Relaxed structures from a DFT study of the reaction PH2C(CH3)3(g) → PHC(CH3)3* + H* (dissociative adsorption) at two bonded surface atoms (bare Ge and bare Ge) on otherwise H-covered Ge(110)

They can include metastable forms and reference structures, such as a clean host or a free molecule. Learned potentials proposed many of the starting structures, and made any amorphous part.

A slab (C4Ge60H33P), relaxed in r2SCAN+rVV10 with the first 24 atoms held:
98
Lattice="12.0007 0 0 0 11.3144 0 0 0 27.5" pbc="T T F"
H 0 0.889 6
H 4 0.889 6
H 8.001 0.889 6
H 2 3.354 6
H 6 3.354 6
H 10.001 3.354 6
H 0 6.546 6
H 4 6.546 6
H 8.001 6.546 6
H 2 9.011 6
H 6 9.011 6
H 10.001 9.011 6
Ge 0 0 7.257
Ge 4 0 7.257
Ge 8.001 0 7.257
Ge 2 4.243 7.257
Ge 6 4.243 7.257
Ge 10.001 4.243 7.257
Ge 0 5.657 7.257
Ge 4 5.657 7.257
Ge 8.001 5.657 7.257
Ge 2 9.9 7.257
Ge 6 9.9 7.257
Ge 10.001 9.9 7.257
Ge 0.001 1.415 9.238
Ge 4.002 1.416 9.236
Ge 7.996 1.418 9.235
Ge 2 2.825 9.237
Ge 5.998 2.829 9.234
Ge 10.001 2.824 9.235
Ge 0.002 7.075 9.233
Ge 3.999 7.066 9.247
Ge 7.999 7.073 9.236
Ge 2.004 8.485 9.237
Ge 5.996 8.484 9.235
Ge 10 8.486 9.235
Ge 0.007 0 11.232
Ge 4.002 0.005 11.23
Ge 7.99 0.009 11.23
Ge 2.008 4.244 11.228
Ge 5.99 4.236 11.226
Ge 9.999 4.242 11.222
Ge 7.993 5.647 11.22
Ge 0.002 5.654 11.219
Ge 2.008 9.898 11.233
Ge 5.997 9.895 11.229
Ge 9.993 9.914 11.218
Ge 4.003 5.668 11.258
Ge 4.019 1.423 13.228
Ge 7.981 1.427 13.225
Ge 11.992 1.418 13.234
Ge 2.004 2.823 13.234
Ge 9.992 2.827 13.217
Ge 5.997 2.869 13.249
Ge 0 7.109 13.179
Ge 7.991 7.055 13.209
Ge 2.041 8.466 13.211
Ge 5.979 8.45 13.2
Ge 9.977 8.475 13.184
Ge 4.006 6.994 13.32
Ge 2.141 4.485 15.058
Ge 11.991 5.681 15.141
Ge 5.897 4.336 15.201
Ge 9.995 4.277 15.172
Ge 7.971 5.631 15.187
Ge 2.005 9.898 15.188
Ge 6.017 9.874 15.17
Ge 9.974 9.878 15.162
Ge 11.977 11.246 15.169
Ge 4.025 11.264 15.174
Ge 7.994 11.288 15.18
Ge 4.064 5.983 15.604
H 6.03 3.376 16.413
H 10.029 3.385 16.437
H 8.025 6.554 16.424
H 11.995 6.58 16.398
H 6.013 8.999 16.439
H 9.981 8.987 16.422
H 4.08 0.824 16.451
H 7.999 0.843 16.455
H 11.912 0.78 16.459
H 2.001 9.017 16.454
H 2.238 1.836 16.94
P 1.716 3.145 16.985
H 0.337 2.883 17.107
H 4.164 4.458 18.03
H 2.049 5.859 18.118
H 4.151 2.773 18.577
C 2.199 3.753 18.665
C 3.727 3.764 18.75
H 0.544 5.177 18.763
C 1.633 5.162 18.848
H 1.99 1.775 19.567
H 0.52 2.762 19.651
C 1.61 2.79 19.699
H 4.02 4.089 19.751
H 1.898 5.52 19.847
H 1.896 3.129 20.698

A slab (C4Ge60H33P), relaxed in r2SCAN+rVV10 with the first 24 atoms held:
98
Lattice="12.0007 0 0 0 11.3144 0 0 0 27.5" pbc="T T F"
H 0 0.889 6
H 4 0.889 6
H 8.001 0.889 6
H 2 3.354 6
H 6 3.354 6
H 10.001 3.354 6
H 0 6.546 6
H 4 6.546 6
H 8.001 6.546 6
H 2 9.011 6
H 6 9.011 6
H 10.001 9.011 6
Ge 0 0 7.257
Ge 4 0 7.257
Ge 8.001 0 7.257
Ge 2 4.243 7.257
Ge 6 4.243 7.257
Ge 10.001 4.243 7.257
Ge 0 5.657 7.257
Ge 4 5.657 7.257
Ge 8.001 5.657 7.257
Ge 2 9.9 7.257
Ge 6 9.9 7.257
Ge 10.001 9.9 7.257
Ge 0.001 1.415 9.238
Ge 4.002 1.414 9.237
Ge 7.997 1.418 9.234
Ge 2.002 2.824 9.236
Ge 5.998 2.829 9.236
Ge 10.001 2.823 9.234
Ge 0.002 7.075 9.231
Ge 4 7.066 9.249
Ge 7.999 7.072 9.237
Ge 2.004 8.486 9.237
Ge 5.997 8.484 9.234
Ge 10 8.487 9.237
Ge 0.007 0.004 11.236
Ge 4.001 0.003 11.233
Ge 7.992 0.011 11.23
Ge 2.011 4.243 11.226
Ge 5.99 4.236 11.23
Ge 9.999 4.238 11.223
Ge 0.002 5.648 11.212
Ge 7.995 5.644 11.22
Ge 2.005 9.898 11.234
Ge 6.001 9.898 11.226
Ge 9.995 9.914 11.223
Ge 4.004 5.67 11.263
Ge 4.021 1.42 13.234
Ge 7.983 1.427 13.228
Ge 11.998 1.424 13.238
Ge 2.011 2.83 13.237
Ge 9.993 2.827 13.222
Ge 7.995 7.048 13.211
Ge -0.001 7.093 13.174
Ge 5.989 8.448 13.188
Ge 2.032 8.463 13.21
Ge 9.982 8.471 13.19
Ge 5.996 2.868 13.255
Ge 4.01 7.01 13.318
Ge 2.128 4.519 15.041
Ge 11.966 5.675 15.148
Ge 5.878 4.346 15.202
Ge 9.982 4.266 15.186
Ge 7.96 5.627 15.195
Ge 1.996 9.891 15.188
Ge 6.024 9.86 15.16
Ge 9.977 9.88 15.168
Ge 4.027 11.238 15.167
Ge 7.993 11.285 15.18
Ge 11.976 11.255 15.174
Ge 4.053 6.003 15.598
H 5.997 3.39 16.423
H 8.014 6.554 16.429
H 11.968 6.622 16.364
H 6.02 8.984 16.428
H 9.985 8.992 16.429
H 4.093 0.763 16.462
H 7.992 0.838 16.456
H 11.912 0.804 16.458
H 10.041 3.377 16.451
H 1.99 9.012 16.455
H 1.698 1.843 16.853
H 3.638 2.778 17.043
P 2.276 3.124 16.968
H 0.351 5.156 18.143
H 1.995 5.804 18.206
H 11.892 2.717 18.635
C 1.848 3.68 18.706
C 1.3 5.105 18.677
H 3.891 4.296 19.151
H 1.166 1.695 19.315
C 0.791 2.718 19.254
C 3.128 3.621 19.544
H 3.544 2.612 19.578
H 1.126 5.435 19.705
H 0.509 3.04 20.26
H 2.895 3.929 20.567
